Relaxed surfaces of ZnBe3Te4 (P-43m)

Miller indices refer to the conventional cell with roughly a = 5.8 Å. A slab's termination, or an adsorbate's site, needn't be the most stable one. Unless it was free, the lattice is the bulk crystal's, which may come from another functional.

A (310) slab (18 Be, 24 Te and 6 Zn atoms), relaxed in r2SCAN with the first 24 atoms held:
48
Lattice="5.7771 0 0 0 18.2687 0 0 0 27.9615" pbc="T T F"
Be 2.889 4.567 11.697
Te 4.278 9.204 11.732
Be 2.889 13.702 11.697
Te 4.278 18.199 11.662
Te 1.499 15.563 12.541
Zn 0 1.827 12.611
Be 0 10.961 12.611
Te 1.499 6.359 12.68
Be 2.889 8.221 13.524
Te 4.278 12.719 13.489
Be 2.889 17.355 13.524
Te 4.278 3.723 13.559
Be 0 5.481 14.437
Te 1.499 10.083 14.368
Zn 0 14.615 14.437
Te 1.499 0.879 14.507
Te 4.278 7.238 15.316
Be 2.889 2.74 15.351
Be 2.889 11.875 15.351
Te 4.278 16.511 15.386
Te 1.499 4.602 16.195
Be 0 0 16.264
Zn 0 9.134 16.264
Te 1.499 13.667 16.334
Te 3.93 2.096 7.937
Zn 5.62 0.375 8.13
Te 1.559 17.161 8.964
Be 5.263 3.453 9.434
Te 4.084 5.452 9.708
Te 4.1 14.806 9.786
Be 2.79 0.86 9.862
Zn 0.003 13.084 9.953
Te 1.438 2.779 10.673
Be 5.739 16.412 10.771
Te 1.7 11.64 10.851
Zn 5.421 7.065 11.129
Be 2.524 6.621 16.746
Te 4.479 1.968 17.153
Te 4.224 11.036 17.183
Be 2.911 15.599 17.214
Be 2.887 0.508 17.71
Be 5.615 12.834 18.136
Te 1.301 17.258 18.16
Te 1.43 8.079 18.269
Be 2.355 10.223 18.482
Be 2.531 13.281 18.775
Te 4.305 14.708 19.045
Te 1.213 11.775 19.907
